Relaxed structures: R-3 CrCl3(0001) on P63/m Ba4Ta2O9(0001)

2 cells of CrCl3(0001) on 2 of Ba4Ta2O9(0001), with [2-1-10] along [11-20]; the film is strained by +2.0% and +2.0% in the plane and −2.2% along its normal. The learned potential PET-MAD placed the film on the substrate, for up to three pairs of terminations. DFT then relaxed up to 6 Å on each side of the interface, with the rest of the substrate held and the rest of the film rigid, and the same atoms of each slab alone.

The interface (24 Ba, 48 Cl, 16 Cr, 54 O and 12 Ta atoms), relaxed in r2SCAN+rVV10:
154
Lattice="6.0695 0 0 0 10.5126 0 0 0 60.48" pbc="T T F"
Ba 0.036 10.47 7.1
O 2.014 10.033 8.417
O 5.711 1.758 8.585
O 1.551 4.026 8.636
O 2.607 7.179 8.612
O 4.799 9.132 8.579
O 4.758 4.54 8.667
Ba 0.042 6.808 8.931
Ba 3.032 1.915 9.058
Ta 6.051 3.471 9.442
Ta 3.088 8.76 9.42
Ba 3.043 5.264 10.759
O 1.175 2.469 10.949
O 0.258 5 10.921
O 4.215 7.766 10.915
O 1.602 8.309 10.885
O 3.35 10.291 10.919
Ba 6.066 0.001 11.016
O 4.607 2.931 10.962
Ta 0 3.504 12.412
Ta 3.035 8.761 12.412
Ba 3.035 1.752 12.859
Ba 0 7.008 12.859
O 5.654 1.862 13.256
O 1.63 3.966 13.256
O 4.855 4.685 13.256
O 2.619 7.118 13.256
O 4.665 9.222 13.256
O 1.82 9.941 13.256
Ba 0 0 15.03
Ba 3.035 5.256 15.03
O 4.249 0.571 16.804
O 1.405 1.291 16.804
O 3.45 3.394 16.804
O 1.214 5.827 16.804
O 4.439 6.547 16.804
O 0.415 8.651 16.804
Ba 0 3.504 17.201
Ba 3.035 8.761 17.201
Ta 3.035 1.752 17.649
Ta 0 7.008 17.649
Ba 0 0 19.134
O 2.745 0.235 19.134
O 4.494 2.26 19.134
O 1.866 2.762 19.134
Ba 3.035 5.256 19.134
O 5.779 5.491 19.134
O 1.459 7.516 19.134
O 4.9 8.018 19.134
Ta 3.035 1.752 20.62
Ta 0 7.008 20.62
Ba 0 3.504 21.068
Ba 3.035 8.761 21.068
O 4.249 0.571 21.465
O 1.405 1.291 21.465
O 3.45 3.394 21.465
O 1.214 5.827 21.465
O 4.439 6.547 21.465
O 0.415 8.651 21.465
Ba 0 0 23.239
Ba 3.035 5.256 23.239
O 5.654 1.862 25.013
O 1.63 3.966 25.013
O 4.855 4.685 25.013
O 2.619 7.118 25.013
O 4.665 9.222 25.013
O 1.82 9.941 25.013
Ba 3.035 1.752 25.409
Ba 0 7.008 25.409
Ta 3.036 8.766 25.847
Ta 6.068 3.502 25.866
O 0.308 5.036 27.349
Ba 3.03 5.251 27.287
O 4.198 7.733 27.328
O 1.572 8.196 27.311
O 3.293 10.259 27.335
O 1.175 2.515 27.361
O 4.63 3.046 27.375
Ba 6.067 0.019 27.509
Ta 3.013 8.729 28.837
Ta 0.035 3.513 28.866
Ba 6.064 7.168 29.243
Ba 3.053 1.572 29.358
O 4.589 9.292 29.629
O 1.717 9.825 29.585
O 5.631 1.92 29.658
O 1.727 3.904 29.7
O 2.659 7.032 29.689
O 4.981 4.777 29.786
Ba 3.071 5.211 31.254
Cl 5.021 1.771 33.899
Cl 1.99 3.265 33.896
Cl 5.237 5.156 33.876
Cl 1.982 7.057 33.895
Cl 5.024 8.541 33.905
Cl 2.216 10.42 33.908
Cr 3.085 1.636 35.242
Cr 0.021 3.388 35.236
Cr 0.017 6.927 35.247
Cr 3.08 8.684 35.24
Cl 1.124 1.764 36.548
Cl 0.896 5.153 36.535
Cl 4.144 3.28 36.553
Cl 4.128 7.039 36.553
Cl 1.131 8.563 36.552
Cl 3.959 10.411 36.557
Cl 5.037 1.55 39.599
Cl 2.171 3.406 39.599
Cl 5.031 5.252 39.599
Cl 2.002 6.806 39.599
Cl 5.206 8.662 39.599
Cl 1.997 10.509 39.599
Cr 3.068 1.651 40.899
Cr 3.068 5.155 40.904
Cr 0.034 6.907 40.899
Cr 0.034 10.411 40.904
Cl 4.134 -0.001 42.204
Cl 1.105 1.553 42.204
Cl 3.965 3.399 42.204
Cl 1.1 5.255 42.204
Cl 4.14 6.809 42.204
Cl 0.931 8.656 42.204
Cl 5.206 1.654 45.209
Cl 1.997 3.5 45.209
Cl 5.037 5.054 45.209
Cl 2.171 6.91 45.209
Cl 5.031 8.757 45.209
Cl 2.002 10.31 45.209
Cr 0.034 3.403 46.513
Cr 3.068 5.155 46.509
Cr 3.068 8.659 46.513
Cr 0.034 10.411 46.509
Cl 0.931 1.647 47.813
Cl 4.134 3.503 47.813
Cl 1.105 5.057 47.813
Cl 3.965 6.904 47.813
Cl 1.1 8.76 47.813
Cl 4.14 10.313 47.813
Cl 5.031 1.748 50.818
Cl 2.002 3.302 50.818
Cl 5.206 5.158 50.818
Cl 1.997 7.004 50.818
Cl 5.037 8.558 50.818
Cl 2.171 10.414 50.818
Cr 3.068 1.651 52.123
Cr 0.034 3.403 52.118
Cr 0.034 6.907 52.123
Cr 3.068 8.659 52.118
Cl 1.1 1.751 53.423
Cl 4.14 3.305 53.423
Cl 0.931 5.152 53.423
Cl 4.134 7.008 53.423
Cl 1.105 8.561 53.423
Cl 3.965 10.408 53.423

The strained slab of R-3 CrCl3(0001) alone (48 Cl and 16 Cr atoms), relaxed in r2SCAN+rVV10:
64
Lattice="6.0695 0 0 0 10.5126 0 0 0 33.6" pbc="T T F"
Cl 5.023 1.772 7.068
Cl 1.99 3.283 7.067
Cl 5.232 5.159 7.068
Cl 1.987 7.028 7.067
Cl 5.025 8.541 7.068
Cl 2.196 10.414 7.068
Cr 3.07 1.652 8.382
Cr 0.035 3.405 8.379
Cr 0.035 6.909 8.382
Cr 3.07 8.661 8.379
Cl 1.11 1.77 9.689
Cl 4.151 3.29 9.691
Cl 0.914 5.154 9.69
Cl 4.145 7.025 9.689
Cl 1.117 8.547 9.691
Cl 3.948 10.41 9.69
Cl 5.038 1.552 12.693
Cl 2.173 3.408 12.693
Cl 5.033 5.254 12.693
Cl 2.004 6.808 12.693
Cl 5.207 8.664 12.693
Cl 1.998 10.511 12.693
Cr 3.07 1.653 13.993
Cr 3.07 5.157 13.998
Cr 0.035 6.909 13.993
Cr 0.035 10.413 13.998
Cl 4.136 0.001 15.298
Cl 1.107 1.555 15.298
Cl 3.967 3.401 15.298
Cl 1.101 5.257 15.298
Cl 4.141 6.811 15.298
Cl 0.932 8.658 15.298
Cl 5.207 1.656 18.302
Cl 1.998 3.502 18.302
Cl 5.038 5.056 18.302
Cl 2.173 6.912 18.302
Cl 5.033 8.758 18.302
Cl 2.004 10.312 18.302
Cr 0.035 3.405 19.607
Cr 3.07 5.157 19.602
Cr 3.07 8.661 19.607
Cr 0.035 10.413 19.602
Cl 0.932 1.649 20.907
Cl 4.136 3.505 20.907
Cl 1.107 5.059 20.907
Cl 3.967 6.906 20.907
Cl 1.101 8.762 20.907
Cl 4.141 10.315 20.907
Cl 5.033 1.75 23.912
Cl 2.004 3.304 23.912
Cl 5.207 5.16 23.912
Cl 1.998 7.006 23.912
Cl 5.038 8.56 23.912
Cl 2.173 10.416 23.912
Cr 3.07 1.653 25.216
Cr 0.035 3.405 25.212
Cr 0.035 6.909 25.216
Cr 3.07 8.661 25.212
Cl 1.101 1.753 26.517
Cl 4.141 3.307 26.517
Cl 0.932 5.154 26.517
Cl 4.136 7.01 26.517
Cl 1.107 8.563 26.517
Cl 3.967 10.41 26.517
